Relaxed crystal structures

K2TiBr6 (P21/c), relaxed in r2SCAN+rVV10:
{"group": "P2_1/c", "cell": {"a": 7.208, "b": 7.31, "c": 12.556, "beta": 124.65}, "sites": [["K", "4e", 0.2657, 0.0483, 0.751], ["Ti", "2a", 0, 0, 0], ["Br", "4e", 0.1865, -0.0008, 0.2404], ["Br", "4e", 0.2248, 0.7213, 0.023], ["Br", "4e", 0.3076, 0.2028, 0.0287]]}

In2ZrBr6 (P21/c), relaxed in r2SCAN+rVV10:
{"group": "P2_1/c", "cell": {"a": 7.332, "b": 7.541, "c": 12.64, "beta": 124.78}, "sites": [["In", "4e", 0.2727, 0.0701, 0.7592], ["Zr", "2a", 0, 0, 0], ["Br", "4e", 0.1753, 0.0072, 0.2485], ["Br", "4e", 0.2318, 0.7135, 0.0342], ["Br", "4e", 0.3262, 0.2, 0.0364]]}

Tl2TiBr6 (P21/c), relaxed in r2SCAN+rVV10:
{"group": "P2_1/c", "cell": {"a": 7.182, "b": 7.206, "c": 12.589, "beta": 124.4}, "sites": [["Tl", "4e", 0.2608, 0.0342, 0.7516], ["Ti", "2a", 0, 0, 0], ["Br", "4e", 0.1992, -0.0015, 0.2405], ["Br", "4e", 0.2267, 0.7232, 0.0172], ["Br", "4e", 0.2974, 0.2107, 0.0215]]}

Tl2HfBr6 (P21/c), relaxed in r2SCAN+rVV10:
{"group": "P2_1/c", "cell": {"a": 7.32, "b": 7.428, "c": 12.742, "beta": 124.58}, "sites": [["Tl", "4e", 0.2661, 0.0513, 0.7528], ["Hf", "2a", 0, 0, 0], ["Br", "4e", 0.1875, 0.0016, 0.2456], ["Br", "4e", 0.2307, 0.7155, 0.0257], ["Br", "4e", 0.3148, 0.2067, 0.03]]}

Hf2Br6Cl (C2/m), relaxed in r2SCAN+rVV10:
{"group": "C2/m", "cell": {"a": 6.515, "b": 26.249, "c": 6.64, "beta": 108.31}, "sites": [["Hf", "4g", 0, 0.057, 0], ["Hf", "4g", 0, 0.3496, 0], ["Cl", "4i", 0.2437, 0, 0.267], ["Br", "8j", 0.2526, 0.1346, 0.2384], ["Br", "8j", 0.7455, 0.0696, 0.2349], ["Br", "8j", 0.7353, 0.2106, 0.253]]}

Hf2TeBr6 (C2/m), relaxed in r2SCAN+rVV10:
{"group": "C2/m", "cell": {"a": 6.535, "b": 27.727, "c": 6.626, "beta": 105.51}, "sites": [["Hf", "4g", 0, 0.0663, 0], ["Hf", "4g", 0, 0.3444, 0], ["Te", "4i", 0.2299, 0, 0.2762], ["Br", "8j", 0.2361, 0.1407, 0.234], ["Br", "8j", 0.7314, 0.0805, 0.2297], ["Br", "8j", 0.7199, 0.213, 0.251]]}

Hf2TeBr6 (P-1), no spin, relaxed in r2SCAN+rVV10:
{"group": "P-1", "cell": {"a": 10.109, "b": 10.182, "c": 6.474, "alpha": 92.8, "beta": 94.02, "gamma": 59.93}, "sites": [["Hf", "2i", 0.167, 0.7555, -0.0025], ["Hf", "2i", 0.2769, 0.0881, 0.0405], ["Te", "2i", 0.0988, 0.0224, 0.2683], ["Br", "2i", 0.5405, 0.8915, 0.2348], ["Br", "2i", 0.9544, 0.7387, 0.2173], ["Br", "2i", 0.3716, 0.6008, 0.2604], ["Br", "2i", 0.8053, 0.4484, 0.2542], ["Br", "2i", 0.2513, 0.3037, 0.2586], ["Br", "2i", 0.6731, 0.1618, 0.212]]}

Zr2NbBr6 (P-1), no spin, relaxed in r2SCAN+rVV10:
{"group": "P-1", "cell": {"a": 8.337, "b": 8.364, "c": 8.33, "alpha": 107.32, "beta": 107.38, "gamma": 107.21}, "sites": [["Nb", "2i", 0.282, 0.0944, 0.0316], ["Zr", "2i", 0.0315, 0.287, 0.0971], ["Zr", "2i", 0.0968, 0.0318, 0.2884], ["Br", "2i", 0.3171, 0.7794, 0.925], ["Br", "2i", 0.9197, 0.3143, 0.7681], ["Br", "2i", 0.7656, 0.9197, 0.3077], ["Br", "2i", 0.1511, 0.3804, 0.4598], ["Br", "2i", 0.4563, 0.1493, 0.3741], ["Br", "2i", 0.3798, 0.4487, 0.1464]]}

Ga2ZrBr6 (P21/c), relaxed in r2SCAN+rVV10:
{"group": "P2_1/c", "cell": {"a": 7.038, "b": 7.613, "c": 12.06, "beta": 122.67}, "sites": [["Ga", "4e", 0.3115, 0.1083, 0.7814], ["Zr", "2a", 0, 0, 0], ["Br", "4e", 0.1285, 0.0247, 0.2488], ["Br", "4e", 0.23, 0.7067, 0.055], ["Br", "4e", 0.3566, 0.1838, 0.0488]]}

In2ZrBr6 (P-31c), no spin, relaxed in r2SCAN+rVV10:
{"group": "P-31c", "cell": {"a": 7.764, "c": 12.197}, "sites": [["In", "2b", 0, 0, 0], ["In", "2c", "1/3", "2/3", 0.25], ["Zr", "2d", "2/3", "1/3", 0.25], ["Br", "12i", 0.3899, 0.0541, 0.1258]]}

Hf2PoBr6 (C2/m), relaxed in r2SCAN+rVV10:
{"group": "C2/m", "cell": {"a": 6.521, "b": 27.798, "c": 6.42, "beta": 93.66}, "sites": [["Hf", "4g", 0, 0.0673, 0], ["Hf", "4g", 0, 0.3437, 0], ["Po", "4i", 0.1917, 0, 0.2803], ["Br", "8j", 0.1856, 0.1417, 0.2324], ["Br", "8j", 0.6837, 0.0816, 0.231], ["Br", "8j", 0.6663, 0.2136, 0.2507]]}

Hf2TeBr6 (C2/m), no spin, relaxed in r2SCAN+rVV10:
{"group": "C2/m", "cell": {"a": 6.519, "b": 27.628, "c": 6.378, "beta": 93.03}, "sites": [["Hf", "4g", 0, 0.0664, 0], ["Hf", "4g", 0, 0.3445, 0], ["Te", "4i", 0.1808, 0, 0.271], ["Br", "8j", 0.183, 0.1412, 0.2341], ["Br", "8j", 0.6809, 0.0802, 0.2322], ["Br", "8j", 0.6646, 0.2132, 0.2511]]}

Zr2TeBr6 (C2/m), relaxed in r2SCAN+rVV10:
{"group": "C2/m", "cell": {"a": 6.563, "b": 27.805, "c": 6.354, "beta": 91.81}, "sites": [["Zr", "4g", 0, 0.0669, 0], ["Zr", "4g", 0, 0.3437, 0], ["Te", "4i", 0.1744, 0, 0.2713], ["Br", "8j", 0.1789, 0.1418, 0.2383], ["Br", "8j", 0.6749, 0.0804, 0.2352], ["Br", "8j", 0.6628, 0.2138, 0.2527]]}

Zr2TeBr6 (C2/m), relaxed in r2SCAN:
{"group": "C2/m", "cell": {"a": 6.656, "b": 28.511, "c": 6.624, "beta": 93.31}, "sites": [["Zr", "4g", 0, 0.0657, 0], ["Zr", "4g", 0, 0.346, 0], ["Te", "4i", 0.1715, 0, 0.2641], ["Br", "8j", 0.1885, 0.1389, 0.228], ["Br", "8j", 0.6842, 0.0799, 0.2246], ["Br", "8j", 0.6619, 0.2105, 0.2447]]}
